Relaxed structures from a DFT study of Se on N's site at the prismatic stacking fault on (11-20) in AlN (P63mc)

They can include metastable forms and reference structures, such as a clean host or a free molecule. Learned potentials proposed many of the starting structures, and made any amorphous part.

A guest at one site (Al120N119Se, charge +1), relaxed in r2SCAN:
240
Lattice="9.9579 0 0 0 10.7633 0 -2.4895 0 23.4933" pbc="T T T"
Al 0.01 0.902 0.706
N 3.092 0.901 0.704
Al 4.99 0.903 0.709
N 8.07 0.901 0.712
N 0.601 4.494 0.708
Al 2.5 4.495 0.701
N 5.581 4.494 0.709
Al 7.479 4.493 0.707
Al 0.01 6.286 0.709
N 3.091 6.286 0.711
Al 4.99 6.286 0.71
N 8.07 6.285 0.714
N 0.601 9.874 0.712
Al 2.5 9.874 0.708
N 5.58 9.874 0.714
Al 7.479 9.873 0.711
Al 2.499 1.809 2.236
N 0.6 1.807 2.257
N 5.581 1.807 2.258
Al 7.478 1.806 2.252
Al 0.008 3.599 2.253
N 3.09 3.6 2.253
Al 4.99 3.599 2.254
N 8.068 3.597 2.263
N 0.6 7.187 2.262
Al 2.499 7.19 2.253
N 5.58 7.188 2.263
Al 7.478 7.186 2.259
Al 0.009 8.978 2.259
N 3.09 8.98 2.264
Al 4.989 8.979 2.261
N 8.069 8.978 2.267
Al 0.005 0.908 3.797
N 3.094 0.908 3.781
Al 4.991 0.908 3.798
N 8.067 0.908 3.808
N 0.597 4.5 3.807
Al 2.496 4.51 3.786
N 5.578 4.501 3.808
Al 7.476 4.499 3.805
Al 0.007 6.292 3.807
N 3.088 6.301 3.812
Al 4.989 6.295 3.809
N 8.067 6.291 3.817
N 0.598 9.881 3.816
Al 2.498 9.884 3.803
N 5.578 9.879 3.818
Al 7.477 9.878 3.809
Al 2.502 1.82 5.288
Al 7.467 1.81 5.343
Al 0.003 3.603 5.35
N 3.083 3.616 5.342
Al 2.496 7.219 5.346
N 0.603 1.807 5.358
N 5.57 1.808 5.357
Al 4.987 3.606 5.35
N 8.064 3.6 5.366
N 0.597 7.192 5.367
N 5.578 7.195 5.367
Al 7.476 7.193 5.359
Al 0.006 8.98 5.359
N 3.087 9.006 5.373
Al 4.986 8.985 5.365
N 8.065 8.985 5.372
Al 2.492 4.586 6.845
Al -0.022 0.879 6.872
N 3.084 0.935 6.861
Al 4.998 0.909 6.907
N 8.065 0.899 6.889
N 0.594 4.501 6.905
N 5.576 4.503 6.905
Al 7.468 4.517 6.9
Al -0.001 6.292 6.909
Al 4.989 6.297 6.911
N 8.062 6.303 6.921
N 3.092 6.35 6.901
N 0.601 9.869 6.927
Al 2.496 9.897 6.922
N 5.563 9.873 6.936
Al 7.464 9.876 6.915
Al 2.346 2.014 8.152
N 0.519 1.805 8.442
N 5.666 1.817 8.422
Al 7.545 1.845 8.418
Al 4.99 3.583 8.447
N 3.085 3.701 8.371
Al -0.02 3.621 8.465
N 8.07 3.632 8.466
N 0.607 7.172 8.48
Al 2.5 7.198 8.475
N 5.575 7.179 8.484
Al 7.47 7.192 8.479
Al 0.005 8.946 8.463
N 3.088 9.003 8.505
Al 4.99 8.965 8.494
N 8.079 8.974 8.467
Al -0.005 0.894 10.02
Al 5.511 0.914 10.028
N 8.007 0.949 10.013
N 0.609 4.417 10.001
N 5.566 4.412 9.996
Al 2.506 4.484 9.986
Al 7.466 4.493 10.004
Al 0.011 6.274 10.008
Al 4.988 6.274 10.008
N 8.069 6.345 10.01
N 3.089 6.353 10.011
N 0.574 9.799 10.022
N 5.636 9.783 10.027
Al 7.526 9.795 10.029
Se 3.183 1.36 10.146
Al 2.439 9.725 10.074
N 3.086 4.412 11.81
N 8.068 4.403 11.805
Al 0.011 4.475 11.812
Al 4.98 4.476 11.812
N 0.599 6.334 11.814
Al 2.497 6.25 11.822
N 5.583 6.327 11.811
Al 7.479 6.262 11.82
Al -0.02 9.811 11.843
N 3.074 9.762 11.85
N 8.079 9.752 11.827
Al 4.998 9.877 11.824
Al 7.558 0.841 11.895
N 0.504 0.902 11.88
N 5.683 0.914 11.89
Al 2.334 0.735 12.164
N 0.604 3.582 13.34
Al 2.499 3.553 13.346
N 5.569 3.581 13.338
Al 7.463 3.561 13.341
N 8.067 7.146 13.349
Al 4.987 7.172 13.342
N 5.566 8.962 13.346
Al -0.026 1.821 13.406
Al 5 1.793 13.37
N 8.069 1.785 13.395
N 3.095 7.126 13.353
Al 0 7.169 13.351
Al 2.497 8.88 13.393
Al 7.458 8.918 13.36
N 0.609 8.952 13.361
N 3.093 1.76 13.452
N 0.601 0.886 14.923
N 5.571 0.887 14.923
Al 7.464 0.872 14.935
Al 0.004 4.481 14.905
N 3.084 4.456 14.901
Al 4.982 4.479 14.904
N 8.063 4.463 14.893
Al 2.494 6.241 14.914
N 0.596 6.269 14.899
N 5.574 6.27 14.896
Al 7.471 6.252 14.908
N 3.081 9.84 14.911
N 8.06 9.844 14.896
Al 0.001 9.858 14.918
Al 4.984 9.859 14.915
Al 2.499 0.872 15.002
N 0.597 3.578 16.449
N 5.577 3.58 16.449
N 3.087 7.158 16.45
N 8.066 7.161 16.447
Al 0.004 1.787 16.477
N 3.094 1.788 16.501
Al 4.991 1.788 16.477
N 8.066 1.782 16.464
Al 2.497 3.576 16.466
Al 7.476 3.576 16.456
Al 0.006 7.163 16.457
Al 4.987 7.163 16.455
Al 2.495 8.946 16.473
N 0.596 8.957 16.456
N 5.576 8.957 16.453
Al 7.475 8.952 16.461
N 0.599 0.886 18.015
Al 2.498 0.885 18.039
N 5.581 0.886 18.016
Al 7.477 0.886 18.019
N -1.89 4.477 18
Al 0.008 4.479 18.006
N 3.089 4.479 18.006
Al 4.988 4.479 18.007
N 0.599 6.27 18.003
Al 2.498 6.268 18.011
N 5.578 6.271 18.003
Al 7.477 6.269 18.007
N -1.891 9.857 18.003
Al 0.007 9.857 18.012
N 3.089 9.857 18.009
Al 4.989 9.858 18.011
N -1.888 1.792 19.558
Al 0.009 1.791 19.563
N 3.092 1.792 19.57
Al 4.99 1.791 19.565
N 0.601 3.583 19.553
Al 2.5 3.584 19.561
N 5.58 3.583 19.554
Al 7.478 3.584 19.556
N -1.889 7.172 19.551
Al 0.01 7.171 19.556
N 3.09 7.172 19.554
Al 4.989 7.171 19.557
N 0.601 8.962 19.557
Al 2.499 8.962 19.564
N 5.58 8.963 19.557
Al 7.478 8.963 19.559
N 0.602 0.894 21.107
Al 2.5 0.895 21.115
N 5.582 0.894 21.11
Al 7.479 0.895 21.109
N -1.888 4.486 21.102
Al 0.011 4.486 21.102
N 3.091 4.487 21.105
Al 4.99 4.485 21.105
N 0.602 6.277 21.105
Al 2.501 6.277 21.107
N 5.581 6.277 21.106
Al 7.479 6.278 21.105
N -1.888 9.866 21.104
Al 0.011 9.866 21.107
N 3.091 9.867 21.108
Al 4.99 9.866 21.108
Al 0.01 1.799 22.649
N -1.888 1.799 22.654
N 3.092 1.8 22.658
Al 4.99 1.798 22.655
N 0.602 3.59 22.652
Al 2.501 3.591 22.654
N 5.581 3.59 22.656
Al 7.479 3.591 22.652
N -1.888 7.18 22.653
Al 0.011 7.18 22.652
N 3.091 7.18 22.655
Al 4.99 7.179 22.654
N 0.602 8.971 22.657
Al 2.501 8.971 22.657
N 5.581 8.971 22.658
Al 7.479 8.971 22.655

A guest at one site (Al120N119Se, charge +1), relaxed in r2SCAN:
240
Lattice="9.9579 0 0 0 10.7633 0 -2.4895 0 23.4933" pbc="T T T"
Al 0.01 0.896 0.7
N 3.091 0.894 0.702
Al 4.99 0.896 0.703
N 8.07 0.896 0.707
N 0.601 4.488 0.703
Al 2.499 4.488 0.682
N 5.582 4.488 0.704
Al 7.479 4.487 0.698
Al 0.01 6.28 0.701
N 3.091 6.279 0.702
Al 4.99 6.28 0.702
N 8.07 6.279 0.71
N 0.601 9.868 0.709
Al 2.5 9.868 0.698
N 5.581 9.869 0.71
Al 7.479 9.867 0.704
Al 2.498 1.792 2.241
Al 7.477 1.793 2.25
Al 0.005 3.585 2.24
N 3.094 3.58 2.224
Al 4.991 3.584 2.242
Al 2.497 7.181 2.239
N 0.599 1.794 2.258
N 5.579 1.793 2.261
N 8.067 3.586 2.252
N 0.599 7.176 2.259
N 5.579 7.177 2.259
Al 7.477 7.176 2.253
Al 0.008 8.968 2.251
N 3.089 8.97 2.252
Al 4.989 8.97 2.253
N 8.068 8.968 2.261
Al 2.5 4.483 3.736
Al 0.006 0.891 3.797
N 3.086 0.901 3.801
Al 4.984 0.894 3.803
N 8.064 0.896 3.808
N 0.601 4.481 3.799
N 5.573 4.481 3.802
Al 7.469 4.484 3.788
Al 0.004 6.275 3.799
N 3.085 6.275 3.794
Al 4.988 6.276 3.798
N 8.065 6.274 3.813
N 0.597 9.864 3.811
Al 2.496 9.875 3.788
N 5.578 9.867 3.812
Al 7.475 9.866 3.803
Al 2.496 1.785 5.348
Al -0.017 3.562 5.32
N 3.082 3.594 5.301
N 8.065 3.573 5.337
Al 2.498 7.211 5.313
N 3.095 8.972 5.332
N 0.599 1.783 5.366
N 5.561 1.787 5.375
Al 7.462 1.784 5.351
Al 4.997 3.588 5.353
N 0.599 7.17 5.36
N 5.573 7.169 5.36
Al 7.468 7.182 5.352
Al 0 8.962 5.351
Al 4.992 8.963 5.353
N 8.062 8.968 5.362
Al 2.359 4.647 6.633
N 3.082 0.832 6.886
Al -0.018 0.853 6.88
Al 4.993 0.867 6.92
N 8.065 0.879 6.895
N 0.52 4.487 6.889
N 5.66 4.493 6.878
Al 7.542 4.52 6.861
Al -0.021 6.305 6.915
N 3.08 6.33 6.877
Al 4.994 6.264 6.906
N 8.062 6.314 6.925
N 0.598 9.836 6.921
Al 2.497 9.808 6.886
N 5.571 9.837 6.924
Al 7.466 9.853 6.914
Al 2.366 1.458 8.47
N 0.53 1.734 8.476
N 5.665 1.718 8.479
Al 7.546 1.737 8.479
Al -0.007 3.557 8.48
Se 3.175 3.579 8.486
Al 5.498 3.56 8.483
N 8.017 3.589 8.476
N 5.566 7.146 8.478
N 0.601 7.155 8.48
Al 2.491 7.184 8.48
Al 7.46 7.2 8.489
Al 0.003 8.941 8.486
Al 4.982 8.933 8.484
N 3.087 8.957 8.47
N 8.068 8.977 8.479
N 3.098 0.849 10.008
Al -0.007 0.853 10.04
Al 5.003 0.858 10.003
N 8.08 0.931 10.029
N 0.504 4.438 10.038
Al -0.011 6.328 10.037
Al 4.99 6.282 10.027
N 8.07 6.383 10.033
N 0.607 9.766 10.026
N 5.583 9.769 10.02
Al 7.478 9.841 10.027
N 5.676 4.451 10.059
Al 7.562 4.524 10.063
N 3.075 6.408 10.065
Al 2.509 9.771 10.054
Al 2.336 4.651 10.261
N 0.61 0.945 11.82
Al 2.504 0.859 11.826
Al 7.473 0.882 11.83
N 5.574 0.953 11.808
Al 5.008 4.516 11.847
Al 7.456 6.313 11.844
N 0.63 6.367 11.829
N 5.564 6.376 11.834
N 3.097 9.767 11.848
N 8.073 9.792 11.828
Al 0.01 9.853 11.841
Al 4.995 9.855 11.833
Al -0.02 4.53 11.879
N 3.101 4.514 11.915
N 8.071 4.468 11.865
Al 2.534 6.395 11.907
Al 0.009 1.818 13.341
N 3.09 1.793 13.331
Al 4.984 1.819 13.337
N 8.072 1.791 13.337
N 0.603 3.603 13.356
Al 2.494 3.579 13.382
N 5.581 3.601 13.354
Al 7.471 3.572 13.363
Al 0.006 7.208 13.368
N 3.11 7.213 13.426
Al 4.996 7.219 13.381
N 8.075 7.178 13.362
N 0.606 8.984 13.368
Al 2.495 8.973 13.398
N 5.593 8.993 13.365
Al 7.479 8.958 13.365
N 0.599 0.917 14.894
Al 2.497 0.906 14.908
N 5.578 0.919 14.892
Al 7.476 0.899 14.904
Al 0.006 4.498 14.919
N 3.089 4.485 14.924
Al 4.987 4.5 14.916
N 8.068 4.481 14.907
N 0.599 6.289 14.906
Al 2.497 6.274 14.942
N 5.583 6.289 14.91
Al 7.479 6.273 14.917
Al 0.006 9.89 14.918
N 3.092 9.886 14.921
Al 4.99 9.893 14.916
N 8.069 9.873 14.905
N 8.07 1.799 16.447
Al 0.01 1.804 16.454
N 3.091 1.803 16.451
Al 4.991 1.806 16.454
N 0.602 3.595 16.455
Al 2.5 3.592 16.471
N 5.582 3.596 16.454
Al 7.479 3.591 16.461
Al 0.011 7.187 16.462
N 3.092 7.186 16.47
Al 4.992 7.187 16.465
N 8.071 7.183 16.454
N 0.603 8.979 16.453
Al 2.502 8.979 16.468
N 5.581 8.98 16.453
Al 7.48 8.975 16.459
N 0.603 0.903 17.999
Al 2.502 0.903 18.005
N 5.582 0.904 17.999
Al 7.48 0.901 18.002
N -1.887 4.492 18.004
Al 0.011 4.493 18.007
N 3.093 4.493 18.011
Al 4.992 4.493 18.008
N 0.603 6.284 18.004
Al 2.502 6.284 18.017
N 5.583 6.284 18.007
Al 7.481 6.284 18.008
N -1.886 9.873 18.004
Al 0.012 9.875 18.007
N 3.093 9.876 18.01
Al 4.992 9.875 18.008
N 0.604 3.59 19.55
N -1.886 1.8 19.55
Al 0.013 1.799 19.55
N 3.093 1.801 19.552
Al 4.992 1.8 19.552
Al 2.502 3.592 19.556
N 5.583 3.591 19.552
Al 7.481 3.591 19.552
N -1.886 7.183 19.554
Al 0.012 7.182 19.554
N 3.094 7.184 19.56
Al 4.992 7.182 19.557
N 0.604 8.973 19.552
Al 2.502 8.975 19.557
N 5.583 8.974 19.553
Al 7.481 8.974 19.554
N 0.604 0.899 21.098
Al 2.502 0.9 21.1
N 5.582 0.899 21.1
Al 7.481 0.9 21.098
N -1.886 4.49 21.1
Al 0.012 4.489 21.095
N 3.094 4.491 21.103
Al 4.992 4.489 21.1
N 0.603 6.28 21.1
Al 2.502 6.282 21.104
N 5.583 6.281 21.104
Al 7.481 6.282 21.1
N -1.886 9.872 21.103
Al 0.012 9.871 21.099
N 3.093 9.873 21.105
Al 4.992 9.871 21.102
Al 0.012 1.796 22.643
Al 4.991 1.796 22.647
N 0.604 3.587 22.64
Al 2.502 3.589 22.645
N 5.582 3.588 22.649
Al 7.479 3.589 22.643
Al 0.011 7.18 22.644
Al 4.991 7.179 22.65
N 0.603 8.97 22.649
Al 2.502 8.972 22.65
Al 7.48 8.971 22.648
N -1.887 1.798 22.651
N 3.092 1.798 22.653
N -1.887 7.18 22.652
N 3.093 7.18 22.654
N 5.582 8.971 22.653

A guest at one site (Al120N119Se, charge +1), relaxed in r2SCAN:
240
Lattice="9.9579 0 0 0 10.7633 0 -2.4895 0 23.4933" pbc="T T T"
Al 0.006 0.898 0.687
N 3.094 0.894 0.67
Al 4.992 0.897 0.689
N 8.067 0.898 0.699
N 0.599 4.489 0.703
Al 2.498 4.494 0.685
N 5.579 4.49 0.704
Al 7.478 4.489 0.699
Al 0.008 6.282 0.698
N 3.089 6.284 0.701
Al 4.989 6.283 0.7
N 8.068 6.281 0.708
N 0.599 9.871 0.705
Al 2.499 9.869 0.69
N 5.579 9.869 0.708
Al 7.477 9.868 0.698
N 0.601 1.797 2.247
Al 2.5 1.798 2.181
N 5.574 1.797 2.25
Al 7.47 1.798 2.236
Al 0.005 3.591 2.245
N 3.085 3.59 2.242
Al 4.989 3.591 2.245
Al 2.497 7.191 2.237
Al 7.476 7.181 2.249
Al 0.006 8.971 2.246
N 8.065 3.588 2.26
N 0.597 7.18 2.258
N 5.578 7.183 2.259
N 3.086 8.98 2.253
Al 4.984 8.973 2.252
N 8.065 8.973 2.258
N 3.084 0.91 3.743
Al -0.017 0.88 3.768
Al 4.997 0.906 3.802
N 8.065 0.887 3.785
N 0.599 4.489 3.803
Al 2.498 4.53 3.759
N 5.574 4.488 3.805
Al 7.469 4.496 3.797
Al 0 6.281 3.799
N 3.095 6.291 3.782
Al 4.992 6.282 3.801
N 8.062 6.283 3.809
N 0.6 9.864 3.814
Al 2.497 9.865 3.801
N 5.56 9.869 3.823
Al 7.462 9.862 3.801
Al 2.363 1.962 5.076
N 0.521 1.811 5.337
N 5.66 1.817 5.329
Al 7.546 1.829 5.314
N 3.081 3.65 5.325
Al 2.499 7.125 5.34
Al -0.016 8.942 5.334
N 3.082 8.915 5.348
N 8.065 8.955 5.347
Al -0.018 3.63 5.361
Al 4.996 3.59 5.355
N 8.064 3.627 5.37
N 0.598 7.159 5.369
N 5.57 7.16 5.374
Al 7.467 7.164 5.363
Al 4.996 8.957 5.374
Al 0.003 0.89 6.929
Se 3.147 0.926 6.946
Al 5.483 0.889 6.929
N 8.018 0.908 6.931
N 0.596 4.475 6.93
Al 2.492 4.493 6.926
N 5.558 4.466 6.93
Al 7.458 4.505 6.927
Al 0.002 6.272 6.928
N 3.078 6.283 6.932
Al 4.98 6.265 6.929
N 8.06 6.293 6.931
Al 2.364 9.552 6.926
N 0.519 9.816 6.931
N 5.661 9.805 6.93
Al 7.548 9.81 6.928
N 0.53 1.807 8.527
N 5.663 1.812 8.534
Al 7.539 1.849 8.549
Al -0.019 3.613 8.499
Al 4.996 3.573 8.507
N 8.069 3.633 8.49
N 3.092 3.664 8.533
N 0.606 7.153 8.492
Al 2.499 7.151 8.523
N 5.578 7.156 8.487
Al 7.467 7.183 8.5
Al -0.016 8.922 8.531
N 3.089 8.928 8.509
Al 4.995 8.94 8.488
N 8.072 8.961 8.513
Al 2.357 2.003 8.81
Al 5.009 0.907 10.035
N 8.073 0.945 10.042
N 0.619 4.427 10.022
N 5.583 4.431 10.024
Al 7.474 4.503 10.032
Al 0.008 6.279 10.033
Al 5.001 6.286 10.034
N 8.074 6.346 10.023
N 0.612 9.802 10.018
N 5.567 9.809 10.009
Al 2.506 9.867 10.03
Al 7.465 9.861 10.031
Al -0.016 0.873 10.056
N 3.103 0.987 10.097
Al 2.512 4.558 10.057
N 3.107 6.369 10.055
N 0.605 0.943 11.837
N 5.591 0.95 11.832
Al 7.481 0.879 11.847
N 3.099 4.438 11.84
N 8.079 4.422 11.822
Al 0.016 4.489 11.835
Al 4.995 4.496 11.836
N 0.609 6.345 11.826
N 5.593 6.348 11.829
Al 7.486 6.279 11.837
N 3.095 9.786 11.827
N 8.074 9.788 11.822
Al 0.014 9.851 11.838
Al 4.99 9.864 11.831
Al 2.499 0.868 11.881
Al 2.505 6.294 11.859
N 0.608 3.592 13.348
N 5.587 3.595 13.348
Al 7.479 3.565 13.346
Al 0.007 1.813 13.355
N 3.099 1.786 13.367
Al 4.991 1.815 13.352
N 8.076 1.784 13.352
Al 2.5 3.566 13.355
Al 0.008 7.194 13.356
N 3.102 7.171 13.369
Al 4.993 7.198 13.355
N 8.077 7.165 13.355
Al 2.5 8.943 13.361
Al 7.476 8.942 13.353
N 0.609 8.971 13.356
N 5.586 8.978 13.35
N 0.602 0.902 14.899
Al 2.499 0.888 14.918
N 5.582 0.904 14.899
Al 7.478 0.886 14.907
Al 0.01 4.492 14.904
N 3.092 4.477 14.901
Al 4.989 4.494 14.905
N 8.071 4.475 14.894
N 0.603 6.282 14.899
Al 2.5 6.266 14.915
N 5.582 6.284 14.899
Al 7.479 6.265 14.907
Al 0.009 9.876 14.907
N 3.091 9.862 14.9
Al 4.989 9.878 14.906
N 8.07 9.859 14.896
N 8.072 1.792 16.446
N 0.603 3.588 16.446
N 5.583 3.589 16.447
Al 7.481 3.584 16.449
N 8.072 7.174 16.447
N 0.603 8.969 16.447
N 5.582 8.971 16.446
Al 0.012 1.797 16.451
N 3.094 1.794 16.453
Al 4.992 1.797 16.452
Al 2.502 3.585 16.454
Al 0.013 7.178 16.451
N 3.093 7.175 16.452
Al 4.992 7.178 16.452
Al 2.502 8.966 16.454
Al 7.481 8.966 16.45
N 0.604 0.896 17.995
Al 2.503 0.896 18.001
N 5.583 0.897 17.998
Al 7.481 0.895 17.998
N -1.886 4.486 17.996
Al 0.013 4.487 17.996
N 3.094 4.487 17.999
Al 4.992 4.487 17.999
N 0.604 6.278 17.998
Al 2.503 6.278 18.002
N 5.583 6.279 17.999
Al 7.481 6.277 17.999
N -1.886 9.867 17.997
Al 0.013 9.868 17.998
N 3.093 9.868 17.999
Al 4.992 9.868 17.999
N -1.886 1.797 19.545
Al 0.012 1.796 19.54
N 3.094 1.797 19.547
Al 4.992 1.796 19.545
N 0.604 3.588 19.545
Al 2.503 3.588 19.547
N 5.583 3.588 19.548
Al 7.481 3.588 19.545
N -1.886 7.178 19.547
Al 0.013 7.178 19.545
N 3.093 7.178 19.55
Al 4.992 7.178 19.548
N 0.604 8.969 19.546
Al 2.503 8.969 19.548
N 5.583 8.969 19.548
Al 7.481 8.969 19.546
N 0.604 0.896 21.086
Al 2.502 0.898 21.091
N 5.582 0.897 21.096
Al 7.48 0.897 21.09
N -1.887 4.489 21.096
Al 0.012 4.489 21.089
N 3.093 4.489 21.097
Al 4.991 4.488 21.094
N 0.603 6.279 21.096
Al 2.502 6.28 21.096
N 5.582 6.279 21.099
Al 7.48 6.28 21.094
N -1.886 9.869 21.097
Al 0.012 9.868 21.091
N 3.092 9.869 21.099
Al 4.991 9.868 21.094
N -1.888 1.799 22.642
Al 0.01 1.799 22.621
N 3.093 1.799 22.643
Al 4.99 1.798 22.637
N 0.602 3.59 22.641
Al 2.501 3.591 22.641
N 5.58 3.59 22.649
Al 7.478 3.591 22.64
N -1.888 7.179 22.648
Al 0.011 7.179 22.638
N 3.092 7.179 22.649
Al 4.99 7.178 22.644
N 0.602 8.969 22.644
Al 2.501 8.97 22.644
N 5.581 8.97 22.649
Al 7.479 8.97 22.641

A guest at one site (Al120N119Se, charge +1), relaxed in r2SCAN:
240
Lattice="9.9579 0 0 0 10.7633 0 -2.4895 0 23.4933" pbc="T T T"
Al 2.501 4.486 0.628
Al 0.007 0.896 0.693
N 3.087 0.905 0.699
Al 4.985 0.899 0.699
N 8.065 0.899 0.705
N 0.602 4.486 0.694
N 5.575 4.486 0.697
Al 7.471 4.486 0.683
Al 0.006 6.279 0.692
N 3.086 6.278 0.688
Al 4.989 6.28 0.692
N 8.066 6.277 0.706
N 0.598 9.869 0.705
Al 2.498 9.879 0.684
N 5.579 9.872 0.706
Al 7.476 9.869 0.697
Al 2.498 1.788 2.248
Al 7.462 1.786 2.248
Al -0.016 3.568 2.215
N 3.084 3.597 2.19
Al 4.998 3.595 2.248
N 8.066 3.574 2.232
Al 2.499 7.216 2.207
Al 7.469 7.183 2.245
Al 0.001 8.969 2.245
N 3.096 8.977 2.228
Al 4.993 8.97 2.247
N 0.601 1.789 2.261
N 5.561 1.793 2.271
N 0.601 7.178 2.251
N 5.574 7.176 2.253
N 8.063 8.97 2.256
Al 2.363 4.648 3.522
N 3.083 0.833 3.793
Al -0.015 0.866 3.78
Al 4.997 0.881 3.821
N 8.066 0.877 3.792
N 0.521 4.5 3.783
N 5.662 4.505 3.774
Al 7.547 4.515 3.76
Al -0.017 6.319 3.81
N 3.081 6.333 3.771
Al 4.997 6.278 3.803
N 8.065 6.312 3.816
N 0.599 9.847 3.814
Al 2.499 9.807 3.786
N 5.571 9.848 3.819
Al 7.468 9.849 3.81
Al 2.365 1.459 5.376
N 0.521 1.743 5.379
N 5.661 1.732 5.379
Al 7.548 1.725 5.377
Al 0.004 3.583 5.378
Se 3.154 3.596 5.383
Al 5.491 3.582 5.377
N 8.017 3.589 5.379
N 0.598 7.166 5.379
Al 2.495 7.169 5.378
N 5.559 7.156 5.379
Al 7.461 7.184 5.377
Al 0.004 8.964 5.377
N 3.08 8.96 5.378
Al 4.982 8.957 5.377
N 8.061 8.974 5.379
Al 4.995 0.871 6.931
Al -0.02 6.311 6.943
N 8.064 6.32 6.94
N 0.599 9.838 6.941
N 5.571 9.839 6.937
Al 7.466 9.857 6.943
N 3.082 0.837 6.959
Al -0.017 0.856 6.971
N 8.066 0.882 6.961
N 0.519 4.493 6.973
N 5.662 4.499 6.982
Al 7.546 4.524 6.993
N 3.082 6.342 6.985
Al 4.995 6.269 6.951
Al 2.498 9.813 6.967
Al 2.358 4.661 7.236
N 0.608 1.779 8.489
Al 2.498 1.807 8.505
N 5.569 1.784 8.48
Al 7.462 1.806 8.507
Al -0.017 3.545 8.543
Al 4.998 3.572 8.509
N 8.073 3.582 8.521
N 0.609 7.167 8.502
N 5.582 7.166 8.502
Al 7.469 7.203 8.515
Al 0.001 8.946 8.513
Al 4.993 8.948 8.511
N 3.104 8.984 8.526
N 8.071 8.978 8.498
N 3.093 3.602 8.562
Al 2.499 7.235 8.555
Al 0.015 0.893 10.029
Al 4.992 0.898 10.024
N 3.098 0.968 10.024
N 8.077 0.962 10.019
N 0.615 4.415 10.034
N 5.585 4.419 10.033
Al 7.476 4.485 10.042
Al 0.014 6.272 10.032
N 3.096 6.332 10.038
Al 4.995 6.274 10.033
N 8.078 6.335 10.018
N 0.609 9.807 10.02
N 5.591 9.811 10.02
Al 2.504 9.885 10.038
Al 7.484 9.874 10.028
Al 2.509 4.471 10.1
Al 2.507 0.903 11.835
Al 7.484 0.898 11.829
N 0.611 0.965 11.821
N 5.589 0.968 11.82
N 8.078 4.427 11.83
Al 0.012 4.493 11.842
Al 5.002 4.495 11.844
N 0.61 6.344 11.825
Al 2.506 6.288 11.847
N 5.592 6.347 11.825
Al 7.487 6.282 11.831
N 3.101 9.813 11.827
N 8.08 9.808 11.822
Al 0.017 9.873 11.831
Al 4.998 9.877 11.829
N 3.108 4.437 11.863
Al 0.011 1.819 13.345
Al 4.992 1.821 13.346
N 8.079 1.789 13.346
Al 0.011 7.204 13.347
Al 4.993 7.205 13.348
N 8.079 7.174 13.347
N 0.611 8.982 13.347
Al 2.502 8.957 13.349
N 5.59 8.984 13.346
Al 7.481 8.953 13.345
N 3.1 1.792 13.352
N 0.61 3.598 13.353
Al 2.5 3.568 13.367
N 5.592 3.599 13.355
Al 7.481 3.568 13.351
N 3.102 7.179 13.356
N 0.604 0.907 14.893
Al 2.501 0.891 14.903
N 5.583 0.908 14.894
Al 7.48 0.89 14.899
Al 0.011 4.5 14.903
N 3.094 4.485 14.905
Al 4.991 4.5 14.905
N 8.072 4.483 14.896
N 0.604 6.29 14.893
Al 2.502 6.275 14.905
N 5.583 6.291 14.895
Al 7.48 6.273 14.9
Al 0.011 9.881 14.899
N 3.094 9.866 14.897
Al 4.991 9.882 14.9
N 8.072 9.864 14.893
Al 0.014 1.8 16.444
N 3.094 1.797 16.446
Al 4.993 1.801 16.446
N 8.073 1.796 16.443
N 0.605 3.592 16.442
N 5.584 3.593 16.445
Al 7.482 3.588 16.446
Al 0.014 7.184 16.444
N 3.094 7.18 16.446
Al 4.993 7.184 16.446
N 8.073 7.179 16.443
N 0.604 8.975 16.442
Al 2.504 8.971 16.447
N 5.583 8.975 16.443
Al 7.482 8.971 16.445
Al 2.503 3.589 16.451
N 0.604 0.899 17.992
Al 2.503 0.899 17.995
N 5.583 0.9 17.995
Al 7.482 0.899 17.992
N -1.885 4.49 17.993
Al 0.013 4.49 17.988
N 3.095 4.49 17.997
Al 4.993 4.49 17.994
N 0.604 6.282 17.992
Al 2.503 6.282 17.994
N 5.583 6.282 17.995
Al 7.482 6.281 17.992
N -1.885 9.871 17.994
Al 0.013 9.872 17.991
N 3.094 9.871 17.996
Al 4.993 9.872 17.994
N -1.886 1.798 19.544
Al 0.013 1.797 19.538
N 3.093 1.798 19.546
Al 4.992 1.797 19.542
N 0.605 3.588 19.533
Al 2.503 3.59 19.54
N 5.583 3.589 19.543
Al 7.48 3.589 19.537
N -1.886 7.181 19.543
Al 0.013 7.181 19.536
N 3.093 7.181 19.545
Al 4.992 7.181 19.542
N 0.604 8.972 19.542
Al 2.503 8.972 19.542
N 5.583 8.972 19.545
Al 7.481 8.972 19.541
N 0.603 0.897 21.091
Al 2.502 0.898 21.091
N 5.581 0.898 21.096
Al 7.479 0.898 21.088
N -1.887 4.49 21.089
Al 0.011 4.49 21.069
N 3.094 4.49 21.091
Al 4.991 4.489 21.085
N 0.602 6.281 21.088
Al 2.502 6.282 21.088
N 5.581 6.281 21.096
Al 7.479 6.282 21.087
N -1.887 9.87 21.095
Al 0.011 9.87 21.085
N 3.092 9.87 21.096
Al 4.991 9.869 21.091
N -1.89 1.797 22.646
Al 0.01 1.795 22.63
N 3.09 1.796 22.649
Al 4.988 1.795 22.639
N 0.606 3.583 22.61
Al 2.503 3.587 22.63
N 5.579 3.588 22.639
Al 7.475 3.588 22.627
N -1.89 7.179 22.644
Al 0.009 7.184 22.626
N 3.09 7.18 22.645
Al 4.989 7.179 22.639
N 0.601 8.974 22.64
Al 2.501 8.973 22.64
N 5.579 8.97 22.648
Al 7.477 8.972 22.638
